Relaxed surfaces of MgSc2S4 (Fd-3m)

Miller indices refer to the conventional cell with roughly a = 10.6 Å. A slab's termination, or an adsorbate's site, needn't be the most stable one. Unless it was free, the lattice is the bulk crystal's, which may come from another functional.

A (100) slab (8 Mg, 32 S and 16 Sc atoms), relaxed in r2SCAN with the first 26 atoms held:
56
Lattice="7.5394 0 0 0 15.0788 0 0 0 25.5624" pbc="T T F"
S 3.77 0.117 11.366
Sc 1.885 1.885 11.448
Sc 5.655 1.885 11.448
S 3.77 3.653 11.366
S 3.77 7.656 11.366
Sc 1.885 9.424 11.448
Sc 5.655 9.424 11.448
S 3.77 11.193 11.366
S 0 0.117 11.531
S 0 3.653 11.531
S 0 7.656 11.531
S 0 11.193 11.531
Mg 3.77 5.655 12.781
Mg 3.77 13.194 12.781
S 1.768 1.885 14.031
S 5.771 1.885 14.031
S 1.768 9.424 14.031
S 5.771 9.424 14.031
Sc 0 0 14.114
Sc 0 3.77 14.114
Sc 0 7.539 14.114
Sc 0 11.309 14.114
S 1.768 5.655 14.196
S 5.771 5.655 14.196
S 1.768 13.194 14.196
S 5.771 13.194 14.196
S 2.085 5.656 8.621
S 5.454 5.656 8.621
S 1.904 13.195 8.554
S 5.635 13.195 8.554
S 1.995 1.747 8.841
S 5.544 1.747 8.841
S 1.997 9.564 8.834
S 5.543 9.564 8.834
Sc 3.77 3.828 8.919
Sc 3.77 7.486 8.917
Sc 3.77 11.392 8.936
Sc 3.77 14.996 8.938
Mg 0 11.402 9.056
Mg 0 14.986 9.056
Mg 0 5.656 9.955
Mg 3.77 9.424 15.626
Mg 2.057 1.884 16.488
Mg 5.48 1.884 16.487
Sc 1.933 5.634 16.638
Sc 5.606 5.634 16.637
Sc 1.934 13.211 16.635
Sc 5.604 13.211 16.635
S 0 0.078 16.727
S 0 3.688 16.733
S 0 7.211 16.729
S 0 11.631 16.721
S 3.769 7.286 16.925
S 3.769 11.56 16.927
S 3.769 0.023 17.026
S 3.769 3.744 17.026

A (310) slab (14 Mg, 56 S and 28 Sc atoms), relaxed in r2SCAN:
98
Lattice="10.6624 0 0 0 16.8587 0 0 0 26.8054" pbc="T T F"
S 7.697 3.764 7.301
S 3.08 3.412 7.517
Sc 5.292 3.949 8.018
S 10.421 14.32 8.047
S 5.527 6.406 8.331
S 5.633 14.395 8.415
S 10.598 6.016 8.503
Sc 8.129 5.914 8.569
Sc 8.194 14.539 8.639
Mg 8.739 2.231 8.8
S 2.827 0.015 9.095
S 2.674 8.604 9.107
S 7.85 0.045 9.298
S 8.204 8.381 9.287
Sc 0.159 8.357 9.444
Mg 5.783 8.684 9.355
Sc 5.235 16.664 9.413
Sc 2.697 2.421 9.719
Mg 1.228 15.125 9.75
S 0.153 10.815 9.872
S 5.332 2.415 9.978
Mg 3.728 6.641 10.022
S 0.086 2.54 10.071
S 5.218 10.924 10.1
Sc 2.583 10.847 10.257
Sc 5.349 13.432 10.715
Sc 0.088 4.98 10.83
S 2.748 13.345 10.822
S 8.105 5.098 10.907
S 7.963 13.567 10.912
S 2.614 4.804 10.966
Mg 9.479 11.769 11.641
S 10.623 7.44 11.732
S 5.426 7.667 11.734
S 5.443 15.845 11.728
Mg 6.623 3.342 11.837
Sc 8.062 7.582 11.763
Sc 8.058 16.012 11.788
S 10.619 16.036 11.805
S 2.612 1.763 12.418
Sc 0.079 1.64 12.543
S 8.128 1.578 12.584
S 7.943 10.018 12.603
Sc 5.364 10.166 12.571
S 2.8 10.243 12.651
S 5.26 12.598 13.214
S 0.108 4.128 13.293
Mg 3.937 0 13.403
Sc 2.669 4.071 13.436
Mg 1.392 8.429 13.403
Sc 2.669 12.788 13.369
S 0.108 12.73 13.512
S 5.26 4.261 13.591
S 2.8 6.616 14.155
Sc 5.364 6.692 14.235
S 7.943 6.841 14.203
S 8.128 15.28 14.221
Sc 0.079 15.219 14.262
S 2.612 15.096 14.388
Sc 8.058 0.847 15.017
S 10.619 0.823 15
Sc 8.062 9.277 15.042
Mg 6.623 13.516 14.969
S 5.443 1.014 15.078
S 5.426 9.191 15.072
S 10.623 9.419 15.073
Mg 9.479 5.09 15.164
S 2.614 12.055 15.84
S 7.963 3.292 15.893
S 8.105 11.76 15.898
S 2.748 3.514 15.984
Sc 0.088 11.879 15.975
Sc 5.349 3.427 16.091
Sc 2.583 6.011 16.548
S 5.218 5.935 16.706
S 0.086 14.319 16.734
Mg 3.728 10.218 16.783
S 5.332 14.444 16.827
S 0.153 6.044 16.934
Mg 1.228 1.733 17.055
Sc 2.697 14.438 17.087
Sc 5.235 0.195 17.393
Sc 0.159 8.502 17.361
Mg 5.783 8.175 17.45
S 8.204 8.478 17.518
S 7.85 16.814 17.508
S 2.674 8.254 17.698
S 2.827 16.844 17.711
Mg 8.739 14.628 18.005
Sc 8.194 2.32 18.167
Sc 8.129 10.945 18.236
S 10.598 10.843 18.302
S 5.633 2.464 18.391
S 5.527 10.452 18.474
S 10.421 2.539 18.758
Sc 5.292 12.91 18.787
S 3.08 13.447 19.288
S 7.697 13.095 19.504

A (100) slab (4 Mg, 16 S and 8 Sc atoms), relaxed in r2SCAN with the first 14 atoms held:
28
Lattice="7.5394 0 0 0 7.5394 0 0 0 24.312" pbc="T T F"
Mg 1.885 0 10.116
Sc 5.655 1.885 11.448
S 3.886 3.77 11.366
S 7.423 3.77 11.366
Sc 5.655 5.655 11.448
S 3.886 0 11.531
S 7.423 0 11.531
Mg 1.885 3.77 12.781
S 5.655 1.768 14.031
S 5.655 5.771 14.031
Sc 0 0 14.114
Sc 3.77 0 14.114
S 1.885 1.768 14.196
S 1.885 5.771 14.196
S 1.885 1.99 8.615
S 1.885 5.549 8.615
S 5.655 2.216 8.668
S 5.655 5.323 8.668
Sc 0.178 3.77 8.958
Sc 3.591 3.77 8.958
Mg 5.655 0 9.064
Mg 5.655 3.77 15.772
S 0.147 0 16.585
S 3.622 0 16.585
Sc 1.885 1.908 16.664
Sc 1.885 5.631 16.664
S 0.203 3.77 16.955
S 3.567 3.77 16.955

A (311) slab (8 Mg, 32 S and 16 Sc atoms), relaxed in r2SCAN with the first 19 atoms held:
56
Lattice="7.5394 0 0 -3.7697 12.5027 0 0 0 27.7593" pbc="T T F"
Mg 5.655 0.568 11.945
S -1.885 10.727 12.222
S 0.117 4.511 12.421
S 3.653 4.511 12.421
S 1.885 10.657 12.372
Sc 1.885 6.251 13.151
S 1.885 1.846 13.929
S 0.117 7.991 13.88
S 3.653 7.991 13.88
S 5.655 1.775 14.079
Mg -1.885 11.934 14.356
Sc 0 3.41 14.758
Sc 3.77 3.41 14.758
Sc 1.885 9.661 14.758
Mg -1.885 7.388 15.16
S 1.885 5.044 15.437
S 5.655 4.974 15.587
S 0.117 11.331 15.636
S 3.653 11.331 15.636
S 4.009 7.093 7.232
S 5.636 0.88 7.364
S 1.845 0.745 7.707
Mg 1.75 11.274 8.397
Sc -0.083 2.219 8.503
Sc 3.791 2.187 8.491
Sc -2.216 8.508 8.51
S 5.596 3.91 8.936
Mg 2.877 6.082 9.029
S 1.887 3.862 9.123
S -0.221 10.07 9.063
S 3.768 10.265 9.248
Sc -1.904 11.949 9.853
S 0.121 1.148 10.724
S 3.643 1.096 10.712
S -1.954 7.462 10.73
S 1.885 7.456 10.834
Mg 5.694 4.973 11.093
Sc 1.888 2.878 11.59
Sc -0.013 9.073 11.565
Sc 3.737 9.103 11.643
Sc 5.595 0.509 16.477
S -0.147 2.294 17.075
S 3.884 2.358 17.136
S 1.977 8.631 17.112
S -1.875 8.62 17.24
Mg 2.104 6.223 17.725
Mg 1.867 1.268 17.889
Sc 5.686 4.101 17.912
Sc 3.785 10.36 17.887
Sc 0.032 10.173 18.222
S 1.937 11.835 18.658
S 0.096 5.33 18.803
S -1.922 11.683 18.918
S 4.123 5.656 19.02
Sc -1.405 7.193 19.229
S -0.108 8.86 20.254

A (210) slab (10 Mg, 40 S and 20 Sc atoms), relaxed in r2SCAN with the first 22 atoms held:
70
Lattice="10.6624 0 0 -5.3312 11.9209 0 0 0 26.9684" pbc="T T F"
Mg 6.664 2.98 11.659
S -0.082 7.116 12.145
S 2.583 1.303 12.218
S 8.079 1.081 12.292
Sc 0 1.192 12.255
Sc -2.666 7.153 12.255
S 5.414 7.189 12.366
Mg -1.333 11.325 12.851
S 0.082 3.539 13.337
Sc 2.666 3.576 13.447
Sc 5.331 9.537 13.447
S 2.748 9.647 13.41
S -2.748 9.426 13.484
S 5.249 3.613 13.558
Mg 1.333 7.749 14.043
S 5.249 11.884 14.529
Sc 7.997 0 14.639
Sc 5.331 5.96 14.639
S 7.914 6.071 14.603
S 2.748 5.85 14.676
S 5.414 0.037 14.75
Mg -1.333 4.172 15.235
S 7.677 3.898 7.292
S 2.945 3.608 7.444
Sc 5.225 4.111 7.832
S 2.959 0.138 8.446
Mg 8.69 2.143 8.547
S 5.533 6.355 8.591
S 2.362 11.895 8.635
Sc 8.015 5.89 8.818
S -0.136 5.976 8.774
Sc 5.311 0.237 9.115
Sc 2.591 2.498 9.547
S 5.197 2.563 9.827
S 2.532 8.505 9.752
Mg -3.426 10.46 9.823
S 0.025 2.393 9.913
S -2.475 8.262 9.866
Sc 0.114 8.122 9.957
Mg 3.935 6.645 10.406
Sc 2.679 10.674 10.944
Sc 0.054 4.746 11.007
S 0.056 10.595 10.977
S 2.588 4.661 11.088
S 8.098 4.847 11.068
S 5.26 10.751 11.155
S 7.902 2.299 15.8
Sc -2.629 8.338 15.757
S 5.412 8.272 15.839
S -0.075 8.539 15.837
Sc 5.276 2.352 15.927
S 2.698 2.507 15.875
Mg 1.1 0.712 16.634
Sc 2.556 4.885 16.919
S 5.187 4.746 16.961
S -2.681 10.639 17.02
S 2.515 10.775 16.953
S 0.1 4.88 17.134
Sc -0.07 10.848 17.163
Sc 8.12 1.099 17.946
Sc 0.156 7.26 17.938
Mg 3.953 9.101 17.875
S -2.449 7.065 17.992
Mg 5.762 6.791 18.11
S 5.572 1.201 18.175
S 2.639 7.012 18.256
S -0.28 1.019 18.55
Sc -2.733 9.26 19.044
S -0.27 9.4 19.301
S 5.588 8.705 19.61

A (210) slab (20 Mg, 80 S and 40 Sc atoms), relaxed in r2SCAN:
140
Lattice="13.0587 0 0 -4.3529 19.4667 0 0 0 27.0422" pbc="T T F"
S 2.457 16.615 7.326
S 9.052 16.59 7.389
S 2 1.582 7.508
S 8.625 1.599 7.666
Sc 3.319 18.692 7.924
Sc -2.956 18.818 7.976
S 7.49 8.055 8.41
S 12.001 3.161 8.489
S 1.034 8.597 8.645
S 5.571 3.681 8.745
S 3.273 12.841 8.687
Mg 7.097 16.335 8.679
S -0.968 17.692 8.724
S 9.843 13.239 8.885
S 5.508 18.119 8.947
Sc 10.698 1.118 8.974
Sc 6.727 5.944 9.004
Sc -2.273 15.584 8.972
Sc 2.307 10.638 9.159
Mg 2.218 15.107 9.154
Sc 1.107 2.378 9.589
Sc 7.485 2.438 9.778
Mg 11.008 4.792 9.811
Mg 2.553 7.174 9.78
S 12.956 0.058 9.853
S 2.168 4.804 9.931
S 4.388 9.695 9.895
S -2.169 9.89 9.912
S 8.631 4.785 10.034
S 6.388 14.433 9.982
S -0.153 14.508 10.039
S 2.267 19.457 10.044
Sc 5.217 12.134 10.098
Sc -1.378 12.225 10.196
Mg 8.572 9.121 10.252
Mg -0.079 18.945 10.558
Sc -0.203 8.848 10.899
Sc 4.344 3.838 10.953
Sc 8.579 13.553 11.018
S 3.156 1.572 11.135
S 5.413 6.267 11.106
S 0.868 11.194 11.074
S 7.421 11.251 11.104
S 9.609 1.469 11.152
S -1.002 6.416 11.186
S -3.327 15.939 11.205
S 3.272 16.123 11.268
Sc 4.322 18.501 11.261
Mg 8.726 18.102 11.826
Mg 4.456 8.377 11.938
S 6.485 3.03 12.149
S 0.127 2.916 12.188
S 2.074 7.735 12.183
Sc 1.088 5.244 12.256
Sc 7.598 5.338 12.35
Sc 5.343 15.117 12.34
S 8.692 7.702 12.398
S 4.42 12.682 12.374
S -2.328 12.838 12.378
Sc -1.101 15.134 12.394
S 6.4 17.474 12.381
S -0.033 17.433 12.524
Mg 2.088 12.233 12.937
Mg 10.951 2.392 13.01
S 3.206 4.298 13.315
S 7.462 14.025 13.285
S -0.951 9.106 13.415
Sc 2.176 1.947 13.521
S 9.749 4.507 13.475
Sc 10.893 6.844 13.474
Sc 6.529 11.68 13.521
S 0.951 14.254 13.627
Sc 2.166 16.516 13.568
S 3.31 18.853 13.567
S -3.206 19.062 13.727
S 5.597 9.335 13.757
Mg 6.461 1.501 14.033
Mg -2.088 11.127 14.106
S 0.033 5.927 14.518
Sc 1.101 8.226 14.648
S 4.366 15.658 14.644
S 6.659 5.886 14.661
Sc 7.715 8.243 14.702
S 2.328 10.522 14.664
S 8.638 10.678 14.669
Sc 5.46 18.022 14.692
Sc -1.088 18.116 14.786
S 10.927 0.864 14.893
S 4.226 0.977 14.854
S -2.074 15.625 14.859
Mg 8.603 14.983 15.104
Mg 4.332 5.258 15.216
Sc 8.737 4.859 15.781
S 9.787 7.237 15.774
S 3.327 7.421 15.838
S 1.197 2.321 15.907
S 7.803 2.425 15.89
S 5.638 12.109 15.939
S 1.002 16.944 15.856
S 7.646 17.093 15.936
Sc 4.48 9.807 16.024
S -0.868 12.166 15.968
Sc 0.009 0.055 16.089
Sc 0.203 14.512 16.143
Mg 0.079 4.415 16.484
Sc 1.378 11.135 16.846
Mg 4.487 14.239 16.791
Sc 7.841 11.226 16.944
S 10.791 3.903 16.998
S 0.153 8.852 17.003
S 4.428 18.575 17.008
S 6.671 8.927 17.06
S 2.169 13.47 17.13
S 8.671 13.665 17.147
S -2.168 18.556 17.111
S 4.455 3.836 17.19
Mg 2.05 18.568 17.231
Sc 9.927 1.456 17.264
Mg -2.553 16.186 17.262
Sc 3.246 1.516 17.453
Mg 10.84 8.253 17.888
Sc -2.307 12.722 17.883
Sc 6.332 17.416 18.038
Sc 6.714 2.775 18.068
S 7.551 5.241 18.095
Sc 2.273 7.776 18.07
S 3.216 10.121 18.157
S 11.84 0.213 18.297
S 0.968 5.668 18.318
Mg 5.961 7.025 18.363
S 9.785 10.519 18.355
S -1.034 14.763 18.397
S 5.411 0.732 18.553
S 5.569 15.305 18.632
Sc 2.956 4.542 19.066
Sc 9.74 4.668 19.118
S 8.787 2.294 19.376
S 2.353 2.312 19.535
S 10.601 6.745 19.716
S 4.007 6.77 19.653
